Relaxed structures from a DFT study of interstitial H near the interface of HfO2/SiO2 on Si(001)

They can include metastable forms and reference structures, such as a clean host or a free molecule. Learned potentials proposed many of the starting structures, and made any amorphous part.

A periodic cell (H5Hf33O130Si122, charge -1), relaxed in r2SCAN:
290
Lattice="10.8885 0 0 0 10.8885 0 1.0762 -0.3654 37.9438" pbc="T T T"
O 2.837 2.737 0.132
O 8.295 8.121 0.18
Si 9.445 9.271 0.246
Si 4.019 3.858 0.275
Si 1.577 1.737 0.409
Si 1.985 7.047 0.362
Si 4.08 9.389 0.395
Si 7.183 6.975 0.479
Si 7.496 1.799 0.553
Si 9.164 3.58 0.586
Si 0.222 8.147 1.523
Si 2.807 0.052 1.595
Si 5.657 2.781 1.635
Si 8.467 0.022 1.698
Si 3.012 5.466 1.706
Si 5.61 8.198 1.72
Si 0.081 2.768 1.837
Si 8.289 5.386 1.776
Si 4.25 1.38 2.955
Si 9.762 6.797 2.975
Si 1.506 9.533 2.978
Si 7.01 9.577 3.022
Si 6.905 4.107 3.139
Si 1.538 4.163 3.05
Si 4.321 6.81 3.111
Si 9.761 1.3 3.177
Si 8.377 8.168 4.341
Si 5.603 0.028 4.361
Si 2.903 2.74 4.351
Si 8.323 2.709 4.421
Si 0.189 5.493 4.418
Si 2.885 8.192 4.367
Si 5.621 5.47 4.513
Si 0.232 10.838 4.472
Si 4.256 9.547 5.742
Si 1.58 1.377 5.764
Si 6.951 1.366 5.759
Si 4.222 4.083 5.776
Si 9.706 4.097 5.753
Si 1.537 6.849 5.761
Si 7.032 6.843 5.779
Si 9.703 9.499 5.768
Si 2.92 0.023 7.136
Si 8.328 -0.005 7.087
Si 5.604 2.731 7.114
Si 11.074 2.732 7.107
Si 2.878 5.471 7.108
Si 8.363 5.457 7.138
Si 5.632 8.193 7.112
Si 11.057 8.161 7.138
Si 9.683 1.362 8.441
Si 4.279 1.384 8.504
Si 1.53 4.118 8.471
Si 6.964 4.091 8.467
Si 4.261 6.809 8.46
Si 9.707 6.814 8.518
Si 1.531 9.534 8.468
Si 6.99 9.55 8.483
Si 11.016 -0.017 9.8
Si 8.312 2.709 9.808
Si 2.92 2.787 9.82
Si 5.609 5.447 9.835
Si 2.912 8.181 9.814
Si 5.652 0.026 9.85
Si 11.064 5.448 9.861
Si 8.323 8.179 9.861
Si 1.523 1.377 11.05
Si 6.989 1.377 11.25
Si 9.648 4.076 11.156
Si 1.554 6.832 11.185
Si 6.938 6.814 11.205
Si 4.302 9.527 11.168
Si 9.662 9.549 11.24
Si 4.282 4.111 11.257
Si 2.916 0.069 12.38
Si 11.023 2.657 12.405
Si 8.3 5.444 12.529
Si 11.072 8.183 12.538
Si 5.643 2.731 12.642
Si 2.928 5.529 12.582
Si 5.611 8.176 12.613
Si 8.278 -0.016 12.66
Si 1.486 4.059 13.673
Si 1.605 9.615 13.742
Si 4.234 1.298 13.896
Si 9.742 1.336 13.9
Si 9.682 6.818 13.851
Si 6.979 4.128 14.015
Si 4.188 6.921 14.064
Si 6.931 9.505 14.094
Si 2.597 2.534 15.014
Si 10.906 5.223 15.031
Si 0.505 0.209 15.163
Si 8.711 2.989 15.17
Si 5.019 10.386 15.229
Si 5.83 5.786 15.304
Si 3.166 8.762 15.256
Si 8.217 7.906 15.351
O 1.517 1.434 15.552
O 9.822 4.115 15.632
O 7.016 6.836 15.66
H 0.842 5.854 16.081
O 3.092 3.322 16.346
O 8.208 2.208 16.512
H 5.333 -0.041 16.612
O 11.143 10.331 16.572
O 5.164 5.4 16.739
O 9.025 8.25 16.697
O 2.325 8.622 16.68
Si 1.086 9.308 17.558
Si 2.655 3.302 17.908
O 6.562 3.565 17.939
Si 7.951 2.736 18.023
O 10.318 5.922 17.971
O 1.153 3.895 18.09
Si 5.365 4.627 18.136
H 8.142 6.688 18.103
Si 9.475 7.383 18.141
O 10.964 8.279 18.21
O 2.73 1.78 18.438
O 9.313 3.488 18.49
O 3.897 4.097 18.612
Si 10.612 4.505 18.633
O 1.849 10.19 18.714
O 7.57 1.504 18.979
O 5.905 5.566 19.337
Si 2.07 0.719 19.451
O 9.072 7.855 19.771
O 0.619 1.358 19.865
O 6.763 10.085 20.009
O 10.792 4.7 20.233
Si 7.623 0.561 20.274
O 9.213 0.276 20.522
O 2.969 0.587 20.796
Si 6.407 5.178 20.825
Si 10.493 1.075 21.064
O 7.861 4.534 21.088
Si 9.214 8.026 21.328
Hf 6.054 8.78 21.287
O 5.306 4.148 21.472
O 6.403 6.64 21.547
O 7.119 1.246 21.644
O 3.266 5.776 21.68
Hf 9.758 4.497 21.812
O 10.091 2.435 21.938
O 4.201 8.232 21.921
O 10.274 9.038 21.875
O 2.843 3.166 22.135
Si 3.895 4.373 22.189
O 9.365 6.589 22.16
O 1.583 7.757 22.154
O 7.832 8.546 22.159
O 11.252 0.35 22.312
Si 3.036 7.208 22.382
O 5.479 10.244 22.569
Hf 3.121 1.061 22.701
O 11.313 4.833 23.17
Hf 0.764 9.278 23.194
O 2.681 9.996 23.29
Hf 7.59 6.628 23.366
Hf 6.598 0.85 23.51
O 4.882 1.909 23.552
O 1.654 1.854 23.793
O 6.481 4.986 23.849
Hf 10.484 1.577 23.946
O 3.856 4.583 23.856
O 8.446 1.973 24.029
O 8.876 4.863 23.996
O 3.354 7.206 24.061
O 5.891 7.59 24.102
Hf 4.487 9.198 24.129
Hf 1.867 3.858 24.2
Hf 10.441 6.056 24.736
O 11.497 7.848 24.696
O 10.686 10.641 24.737
O 8.743 7.459 24.82
O 6.252 10.149 24.895
Hf 7.529 3.599 25.028
Hf 5.05 5.907 25.005
O 3.749 0.325 25.133
O 11.013 3.08 25.277
O 6.58 1.676 25.526
O 1.385 5.492 25.493
Hf 4.538 2.188 25.697
O 2.734 3.039 25.937
O 5.603 4.003 25.969
Hf 2.18 7.325 26.031
O 3.735 8.771 26.046
O 6.712 6.275 26.351
O 3.77 6.015 26.53
O 8.637 9.779 26.528
O 9.807 6.004 26.624
Hf 6.86 -0.23 26.745
Hf 8.314 7.588 26.798
Hf 10.555 10.439 26.792
O 1.484 0.785 26.883
O 8.009 3.756 26.929
O 1.303 9.132 26.893
Hf 3.053 10.478 26.929
O 9.946 1.461 27.055
Hf 0.958 2.724 27.166
O 4.705 0.939 27.384
O 6.514 8.844 27.568
Hf 6.519 4.919 27.904
O 9.986 7.947 28.043
O 1.961 6.912 28.094
O 7.279 1.143 28.192
O 10.403 3.917 28.219
O 2.241 3.804 28.347
Hf 8.891 2.501 28.389
O 4.904 3.707 28.509
Hf 3.398 5.476 28.514
O 8.038 6.167 28.568
Hf 9.97 5.858 28.755
O 5.234 6.414 28.863
O 2.79 9.714 28.902
O 10.632 10.341 28.88
Hf 0.845 8.516 28.989
Hf 5.6 1.89 29.197
O 0.927 1.872 29.371
O 7.302 3.463 29.416
Hf 5.771 8.348 29.39
O 5.42 10.501 29.678
O 3.733 1.516 29.916
O 11.079 6.936 30.131
Hf 2.361 2.975 30.213
O 9.278 1.879 30.29
O 2.907 5.124 30.403
O 7.386 8.209 30.371
Hf 3.622 10.376 30.541
Hf 10.9 0.492 30.592
O 9.536 4.663 30.752
O 4.425 8.484 30.914
O 0.91 9.364 30.901
O 5.851 2.501 31.25
Hf 7.925 3.241 31.398
O 1.944 0.856 31.618
O 1.054 3.689 31.669
Si 7.709 8.404 31.941
Si 10.574 4.503 31.968
O 3.498 3.381 32.086
O 7.068 4.928 32.076
Hf 11.159 7.865 32.138
O 9.167 7.839 32.21
O 9.88 0.094 32.29
O 2.39 7.216 32.267
O 7.46 9.951 32.317
Si 4.829 2.597 32.517
Hf 2.508 5.186 32.464
O 7.804 1.707 32.642
O 11.23 5.813 32.637
O 3.206 9.836 32.719
O 6.501 7.589 32.761
Si 8.406 0.246 32.926
O 4.255 1.115 32.897
Si 2.74 0.473 33.004
O 4.72 5.944 32.95
Hf 4.053 7.953 32.961
O 9.753 3.591 33.073
Si 6.369 5.937 33.089
O 5.435 3.315 33.853
O 11.188 8.723 33.931
O 1.912 0.776 34.322
O 2.43 5.197 34.429
O 7.177 5.83 34.505
O 8.252 0.062 34.55
Si 9.969 3.438 34.73
O 3.409 7.617 34.825
O 11.494 2.884 35.071
O 9.246 7.464 35.239
O 3.473 2.538 35.331
O 8.774 2.51 35.262
O 9.626 4.912 35.287
Si 1.941 1.958 35.441
Si 5.099 2.796 35.375
Si 2.431 6.454 35.441
Si 10.743 8.139 35.357
O 6.183 1.567 35.526
Si 8.472 6.058 35.468
Si 7.796 1.24 35.556
O 11.812 6.985 35.733
O 5.423 3.807 36.616
O 10.786 9.226 36.596
O 1.841 1.269 36.905
O 2.85 5.879 36.906
O 7.842 5.995 36.965
O 8.139 0.775 37.055
H 5.803 9.594 37.126
H 10.73 3.636 37.202
O 4.072 7.889 37.867

A periodic cell (H5Hf33O130Si122, charge -1), relaxed in r2SCAN:
290
Lattice="10.8885 0 0 0 10.8885 0 1.0762 -0.3654 37.9438" pbc="T T T"
O 2.872 2.728 0.109
O 8.336 8.109 0.164
Si 4.048 3.856 0.276
Si 9.476 9.269 0.252
Si 1.61 1.734 0.408
Si 2.019 7.05 0.364
Si 4.12 9.383 0.399
Si 7.217 6.973 0.486
Si 7.527 1.798 0.556
Si 9.199 3.577 0.588
Si 0.259 8.149 1.528
Si 2.845 0.049 1.595
Si 5.691 2.78 1.637
Si 8.499 0.019 1.701
Si 3.042 5.463 1.705
Si 5.65 8.197 1.729
Si 0.12 2.766 1.84
Si 8.328 5.384 1.78
Si 4.291 1.375 2.96
Si 9.804 6.793 2.983
Si 1.55 9.529 2.984
Si 7.052 9.571 3.036
Si 6.947 4.1 3.141
Si 1.579 4.158 3.059
Si 4.359 6.802 3.112
Si 9.803 1.293 3.179
Si 5.648 0.025 4.373
Si 2.951 2.738 4.361
Si 8.368 2.703 4.428
Si 0.233 5.49 4.43
Si 2.931 8.186 4.373
Si 8.424 8.164 4.356
Si 5.661 5.461 4.513
Si 0.278 10.835 4.478
Si 1.63 1.371 5.77
Si 7.002 1.36 5.774
Si 4.274 4.076 5.791
Si 9.752 4.088 5.764
Si 1.589 6.843 5.774
Si 7.073 6.827 5.781
Si 4.304 9.538 5.753
Si 9.757 9.496 5.783
Si 2.972 0.019 7.146
Si 8.386 -0.006 7.106
Si 0.24 2.723 7.116
Si 5.656 2.723 7.133
Si 8.4 5.442 7.146
Si 2.933 5.466 7.124
Si 5.684 8.179 7.119
Si 0.225 8.158 7.156
Si 4.334 1.371 8.521
Si 9.747 1.36 8.467
Si 1.586 4.106 8.479
Si 7.02 4.072 8.496
Si 4.322 6.799 8.482
Si 9.747 6.803 8.514
Si 1.594 9.533 8.489
Si 7.048 9.533 8.484
Si 11.083 -0.02 9.831
Si 8.379 2.696 9.849
Si 2.977 2.779 9.836
Si 11.093 5.43 9.847
Si 2.98 8.184 9.835
Si 5.715 -0.003 9.852
Si 5.667 5.431 9.862
Si 8.384 8.175 9.872
Si 1.588 1.376 11.088
Si 1.578 6.822 11.145
Si 9.705 4.085 11.199
Si 7.015 6.808 11.219
Si 4.388 9.512 11.205
Si 7.061 1.318 11.262
Si 4.337 4.089 11.282
Si 9.726 9.536 11.267
Si 3.017 0.082 12.406
Si 11.081 2.66 12.448
Si 2.938 5.54 12.539
Si 5.749 2.702 12.627
Si 8.365 5.466 12.583
Si 11.151 8.178 12.553
Si 8.355 -0.061 12.723
Si 5.692 8.133 12.654
Si 1.578 4.05 13.702
Si 1.701 9.608 13.739
Si 4.343 1.318 13.924
Si 9.786 6.829 13.917
Si 9.798 1.341 13.956
Si 6.992 4.163 14.011
Si 4.249 6.843 14.024
Si 7.022 9.419 14.178
Si 2.752 2.597 15.063
Si 4.948 4.858 15.078
Si 10.968 5.176 15.057
Si 0.634 0.233 15.155
Si 8.706 3.023 15.167
Si 3.308 8.728 15.195
Si 5.112 10.369 15.221
Si 8.337 7.836 15.499
O 1.665 1.426 15.552
O 9.86 4.098 15.68
O 7.433 6.533 15.867
H 0.859 5.795 16.155
H 6.574 6.515 16.313
O 8.119 2.281 16.513
O 3.005 3.307 16.517
H 5.371 -0.097 16.631
O 11.291 10.306 16.577
O 5.174 5.405 16.705
O 2.53 8.635 16.685
O 9.017 8.254 16.963
Si 1.358 9.393 17.529
Si 7.817 2.763 18.016
Si 2.543 3.428 18.038
O 6.374 3.501 18.032
O 10.049 6.003 17.996
O 1.013 4.003 18.136
Si 5.265 4.676 18.135
Si 9.841 7.599 18.2
O 11.289 8.318 18.283
O 9.152 3.575 18.514
Si 10.451 4.568 18.645
O 2.676 1.982 18.726
O 3.765 4.314 18.684
O 2.071 10.293 18.683
O 7.531 1.497 18.962
O 5.928 5.629 19.285
Si 2.071 0.762 19.557
O 9.031 7.808 19.635
O 11.421 1.203 19.887
O 6.636 10.107 19.993
O 10.671 4.812 20.227
Si 7.516 0.575 20.264
O 9.09 0.238 20.538
Si 6.358 5.22 20.793
O 2.899 0.568 20.932
Si 10.378 1.025 21.076
O 7.798 4.567 21.105
Si 9.188 8.023 21.232
Hf 5.979 8.823 21.306
O 5.257 4.186 21.429
O 6.349 6.686 21.517
O 7.023 1.265 21.637
O 10.344 8.982 21.645
O 3.225 5.782 21.679
Hf 9.692 4.482 21.826
O 10.034 2.432 21.896
O 4.131 8.258 21.916
O 9.305 6.606 22.084
O 7.832 8.589 22.051
O 2.829 3.164 22.185
Si 3.868 4.388 22.194
O 1.531 7.721 22.178
O 11.055 0.307 22.367
Si 2.994 7.208 22.389
O 5.386 10.295 22.585
Hf 3.128 1.052 22.819
O 11.272 4.831 23.154
Hf 0.682 9.26 23.157
Hf 7.565 6.65 23.322
O 2.577 9.97 23.331
Hf 6.562 0.879 23.526
O 4.889 1.985 23.596
O 1.577 1.841 23.765
O 6.453 5.024 23.827
O 3.828 4.622 23.855
Hf 10.422 1.568 23.965
O 8.395 2.008 24.001
O 8.842 4.887 23.959
O 3.331 7.223 24.065
O 5.869 7.629 24.056
Hf 4.436 9.207 24.131
Hf 1.832 3.855 24.18
Hf 10.414 6.053 24.734
O 11.443 7.852 24.686
O 8.71 7.469 24.787
O 10.617 10.631 24.75
O 6.212 10.171 24.895
Hf 7.492 3.629 25.016
Hf 5.027 5.941 24.99
O 3.709 0.366 25.074
O 10.982 3.1 25.272
O 6.572 1.694 25.55
O 1.365 5.504 25.473
Hf 4.533 2.223 25.731
O 2.707 3.036 25.909
O 5.579 4.034 25.943
Hf 2.146 7.338 26.017
O 3.708 8.793 26.04
O 6.687 6.292 26.335
O 3.747 6.039 26.516
O 8.593 9.786 26.528
O 9.773 6.013 26.61
Hf 6.811 -0.222 26.754
Hf 8.286 7.603 26.78
Hf 10.511 10.438 26.798
O 1.446 0.795 26.858
O 7.986 3.776 26.911
O 1.274 9.142 26.878
Hf 3.013 10.494 26.91
O 9.914 1.47 27.043
Hf 0.929 2.735 27.16
O 4.686 0.91 27.362
O 6.48 8.841 27.559
Hf 6.499 4.933 27.896
O 9.966 7.963 28.02
O 1.937 6.923 28.079
O 7.259 1.152 28.195
O 10.38 3.933 28.206
O 2.228 3.811 28.325
Hf 8.867 2.515 28.382
O 4.894 3.686 28.461
Hf 3.37 5.489 28.498
O 8.013 6.19 28.554
Hf 9.944 5.874 28.751
O 5.214 6.407 28.853
O 2.765 9.739 28.874
O 10.608 10.351 28.882
Hf 0.825 8.529 28.982
Hf 5.589 1.895 29.208
O 0.915 1.885 29.353
O 7.289 3.487 29.408
Hf 5.755 8.348 29.388
O 5.404 10.507 29.67
O 3.717 1.524 29.898
O 11.059 6.952 30.114
Hf 2.348 2.987 30.203
O 9.27 1.899 30.276
O 2.899 5.127 30.385
O 7.37 8.219 30.367
Hf 3.599 10.382 30.527
Hf 10.891 0.508 30.589
O 9.528 4.682 30.741
O 4.395 8.488 30.89
O 0.911 9.377 30.889
O 5.841 2.518 31.239
Hf 7.919 3.26 31.398
O 1.935 0.871 31.606
O 1.045 3.703 31.654
Si 7.701 8.417 31.936
Si 10.566 4.518 31.959
O 3.492 3.393 32.073
O 7.062 4.945 32.071
Hf 11.156 7.882 32.142
O 9.163 7.857 32.195
O 9.87 0.107 32.276
O 2.386 7.225 32.256
O 7.452 9.965 32.305
Si 4.822 2.611 32.514
Hf 2.503 5.197 32.463
O 7.796 1.718 32.623
O 11.226 5.828 32.623
O 3.198 9.848 32.699
O 6.492 7.604 32.755
Si 8.397 0.259 32.92
O 4.25 1.124 32.875
O 4.716 5.957 32.943
Si 2.735 0.486 32.995
Hf 4.045 7.964 32.959
O 9.747 3.604 33.06
Si 6.366 5.951 33.093
O 5.436 3.323 33.844
O 11.185 8.734 33.926
O 1.914 0.787 34.314
O 2.431 5.21 34.419
O 8.25 0.075 34.54
O 7.178 5.846 34.502
Si 9.972 3.447 34.725
O 3.403 7.629 34.811
O 11.5 2.892 35.055
O 8.775 2.519 35.244
O 9.248 7.476 35.227
O 3.478 2.55 35.312
O 9.629 4.924 35.271
Si 1.948 1.966 35.442
Si 5.106 2.806 35.376
Si 2.432 6.463 35.442
Si 10.744 8.149 35.36
O 6.189 1.574 35.515
Si 8.477 6.07 35.471
Si 7.802 1.248 35.559
O 11.811 6.987 35.715
O 5.439 3.816 36.608
O 10.805 9.233 36.594
O 1.862 1.275 36.901
O 2.862 5.893 36.899
O 7.859 6 36.967
O 8.159 0.784 37.05
H 5.844 9.586 37.128
H 10.754 3.628 37.198
O 4.117 7.88 37.858

A periodic cell (H5Hf33O130Si122, net moment 1 μB), relaxed in r2SCAN:
290
Lattice="10.8885 0 0 0 10.8885 0 1.0762 -0.3654 37.9438" pbc="T T T"
O 2.863 2.732 0.129
O 8.328 8.114 0.185
Si 4.043 3.857 0.283
Si 9.471 9.271 0.26
Si 1.6 1.737 0.414
Si 2.013 7.051 0.372
Si 4.112 9.389 0.418
Si 7.21 6.974 0.493
Si 7.52 1.801 0.565
Si 9.19 3.582 0.602
Si 0.251 8.149 1.541
Si 2.833 0.054 1.612
Si 8.492 0.022 1.712
Si 5.682 2.781 1.651
Si 3.037 5.465 1.717
Si 5.643 8.196 1.742
Si 8.316 5.388 1.796
Si 0.111 2.768 1.851
Si 4.278 1.38 2.977
Si 9.792 6.797 2.999
Si 1.537 9.534 3
Si 7.043 9.575 3.048
Si 1.569 4.16 3.072
Si 4.351 6.805 3.129
Si 9.792 1.297 3.193
Si 6.934 4.105 3.159
Si 5.636 0.028 4.386
Si 2.935 2.74 4.379
Si 8.356 2.707 4.442
Si 0.221 5.492 4.443
Si 2.92 8.191 4.387
Si 8.411 8.168 4.373
Si 5.651 5.467 4.537
Si 0.263 10.839 4.496
Si 1.613 1.373 5.795
Si 6.988 1.364 5.786
Si 4.257 4.081 5.808
Si 9.739 4.092 5.78
Si 1.576 6.847 5.787
Si 7.064 6.838 5.809
Si 4.291 9.544 5.769
Si 9.743 9.5 5.802
Si 8.369 -0.001 7.119
Si 0.218 2.729 7.138
Si 5.642 2.728 7.144
Si 2.915 5.472 7.14
Si 5.666 8.192 7.143
Si 2.957 0.018 7.167
Si 8.397 5.449 7.167
Si 0.213 8.16 7.17
Si 4.319 1.379 8.534
Si 9.722 1.363 8.486
Si 1.565 4.117 8.5
Si 7.003 4.083 8.504
Si 4.297 6.812 8.5
Si 9.748 6.808 8.542
Si 1.576 9.529 8.511
Si 7.033 9.549 8.51
Si 11.063 -0.017 9.835
Si 2.959 2.786 9.839
Si 5.699 0.022 9.875
Si 8.351 2.71 9.855
Si 5.65 5.444 9.862
Si 11.099 5.445 9.888
Si 2.96 8.182 9.864
Si 8.376 8.182 9.877
Si 1.571 1.381 11.081
Si 9.689 4.082 11.201
Si 1.587 6.824 11.223
Si 6.996 6.816 11.216
Si 4.364 9.532 11.213
Si 7.033 1.36 11.294
Si 4.321 4.105 11.278
Si 9.709 9.54 11.272
Si 2.981 0.088 12.397
Si 11.066 2.654 12.423
Si 2.961 5.509 12.599
Si 8.34 5.462 12.551
Si 5.688 8.173 12.621
Si 11.118 8.188 12.578
Si 8.345 -0.034 12.693
Si 5.673 2.729 12.653
Si 1.527 4.035 13.71
Si 1.682 9.618 13.748
Si 4.277 1.318 13.936
Si 9.801 1.327 13.926
Si 9.752 6.789 13.915
Si 7.046 4.104 14.014
Si 4.227 6.949 14.031
Si 6.996 9.495 14.14
Si 2.622 2.518 15.06
Si 10.943 5.168 15.075
Si 0.568 0.192 15.155
Si 8.751 2.961 15.186
Si 5.757 5.676 15.227
Si 3.286 8.793 15.22
Si 5.093 10.403 15.231
Si 8.337 7.934 15.394
O 1.572 1.395 15.634
O 9.849 4.083 15.712
O 7.043 6.782 15.861
H 0.836 5.821 16.151
O 3.062 3.345 16.401
O 8.175 2.179 16.508
H 5.4 -0.056 16.628
O 11.189 10.243 16.554
O 5.161 5.427 16.729
O 2.493 8.649 16.691
H 6.911 6.852 16.821
O 8.869 8.087 16.959
Si 1.285 9.37 17.523
Si 2.571 3.389 17.941
O 6.443 3.511 17.882
Si 7.846 2.699 18.001
O 10.002 5.919 17.985
O 1.047 3.982 18.063
Si 5.301 4.621 18.126
Si 9.79 7.511 18.198
O 11.219 8.251 18.211
O 9.193 3.481 18.501
O 2.669 1.912 18.567
O 3.805 4.231 18.627
Si 10.479 4.495 18.635
O 1.953 10.271 18.691
O 7.443 1.489 18.967
O 5.969 5.565 19.267
Si 2.059 0.772 19.521
O 8.996 7.759 19.619
O 11.445 1.291 19.888
O 6.659 10.068 19.99
O 10.711 4.751 20.205
Si 7.527 0.543 20.26
O 9.124 0.26 20.442
Si 6.39 5.199 20.8
O 2.924 0.596 20.87
Si 10.384 1.043 21.056
O 7.828 4.537 21.078
Si 9.194 8.007 21.22
Hf 5.988 8.815 21.338
O 5.274 4.174 21.418
O 6.383 6.676 21.488
O 7.071 1.212 21.649
O 10.369 8.963 21.576
O 3.244 5.771 21.659
Hf 9.72 4.476 21.825
O 10.025 2.429 21.896
O 4.132 8.243 21.858
O 9.317 6.591 22.063
O 7.859 8.584 22.057
O 2.852 3.154 22.165
Si 3.884 4.381 22.188
O 1.538 7.703 22.157
O 11.036 0.291 22.337
Si 3.006 7.199 22.367
O 5.367 10.303 22.584
Hf 3.15 1.045 22.783
O 11.291 4.824 23.141
Hf 0.686 9.245 23.126
Hf 7.584 6.653 23.327
O 2.577 9.967 23.288
Hf 6.574 0.863 23.543
O 4.9 1.976 23.587
O 1.589 1.823 23.729
O 3.838 4.619 23.844
O 6.467 5.027 23.809
O 8.858 4.879 23.944
Hf 10.433 1.552 23.959
O 8.405 1.996 24.004
O 3.346 7.228 24.042
O 5.876 7.638 24.015
Hf 4.426 9.216 24.139
Hf 1.845 3.837 24.172
Hf 10.428 6.042 24.735
O 11.457 7.84 24.663
O 10.633 10.614 24.734
O 8.728 7.463 24.783
O 6.221 10.159 24.892
Hf 7.499 3.622 25.008
Hf 5.038 5.942 24.977
O 3.718 0.343 25.059
O 10.999 3.085 25.256
O 6.579 1.685 25.547
O 1.38 5.491 25.462
Hf 4.54 2.211 25.726
O 2.715 3.022 25.896
O 5.585 4.026 25.918
Hf 2.153 7.327 26.012
O 3.715 8.782 26.037
O 6.696 6.287 26.314
O 3.758 6.034 26.502
O 8.602 9.781 26.521
O 9.788 6.007 26.607
Hf 6.817 -0.234 26.761
O 1.455 0.787 26.848
Hf 8.297 7.599 26.783
Hf 10.52 10.432 26.792
O 7.993 3.77 26.899
O 1.279 9.131 26.869
Hf 3.017 10.484 26.912
O 9.923 1.465 27.033
Hf 0.936 2.726 27.16
O 4.69 0.898 27.352
O 6.495 8.827 27.557
Hf 6.507 4.928 27.886
O 9.97 7.955 28.019
O 1.944 6.914 28.069
O 7.265 1.145 28.191
O 10.387 3.927 28.2
O 2.24 3.8 28.317
Hf 8.874 2.508 28.378
O 4.905 3.675 28.441
Hf 3.377 5.481 28.492
O 8.019 6.186 28.541
Hf 9.951 5.866 28.754
O 5.222 6.398 28.842
O 2.768 9.733 28.871
O 10.617 10.345 28.872
Hf 0.831 8.522 28.98
Hf 5.597 1.891 29.206
O 0.921 1.879 29.344
O 7.297 3.485 29.4
Hf 5.763 8.338 29.39
O 5.41 10.498 29.659
O 3.726 1.52 29.893
O 11.068 6.945 30.11
Hf 2.353 2.981 30.202
O 9.276 1.893 30.269
O 2.906 5.121 30.377
O 7.377 8.211 30.37
Hf 3.607 10.376 30.524
Hf 10.896 0.501 30.586
O 9.535 4.679 30.738
O 4.403 8.483 30.888
O 0.913 9.372 30.885
O 5.847 2.517 31.235
Hf 7.925 3.258 31.396
O 1.94 0.87 31.602
O 1.051 3.7 31.651
Si 7.708 8.413 31.94
Si 10.573 4.516 31.958
O 3.499 3.39 32.07
O 7.069 4.939 32.076
Hf 11.162 7.88 32.146
O 9.17 7.851 32.198
O 9.877 0.105 32.274
O 2.393 7.222 32.255
O 7.46 9.961 32.309
Si 4.828 2.608 32.514
Hf 2.513 5.195 32.463
O 7.803 1.716 32.621
O 11.233 5.826 32.621
O 3.202 9.846 32.695
O 6.498 7.6 32.759
Si 8.404 0.257 32.921
O 4.255 1.121 32.873
O 4.721 5.954 32.943
Si 2.739 0.485 32.992
Hf 4.052 7.962 32.962
O 9.754 3.604 33.06
Si 6.371 5.947 33.096
O 5.438 3.319 33.847
O 11.188 8.73 33.932
O 1.919 0.786 34.313
O 2.435 5.21 34.421
O 8.257 0.076 34.543
O 7.18 5.843 34.509
Si 9.977 3.447 34.726
O 3.409 7.627 34.814
O 11.502 2.89 35.062
O 8.779 2.52 35.248
O 9.25 7.474 35.238
O 3.482 2.545 35.322
O 9.633 4.923 35.276
Si 1.95 1.964 35.443
Si 5.109 2.802 35.378
Si 2.436 6.462 35.445
Si 10.747 8.146 35.365
O 6.194 1.573 35.519
Si 8.479 6.067 35.475
Si 7.807 1.25 35.561
O 11.816 6.986 35.724
O 5.438 3.81 36.618
O 10.805 9.229 36.604
O 1.86 1.275 36.906
O 2.866 5.896 36.906
O 7.862 5.998 36.975
O 8.159 0.791 37.058
H 10.748 3.638 37.214
H 5.838 9.596 37.152
O 4.108 7.888 37.878
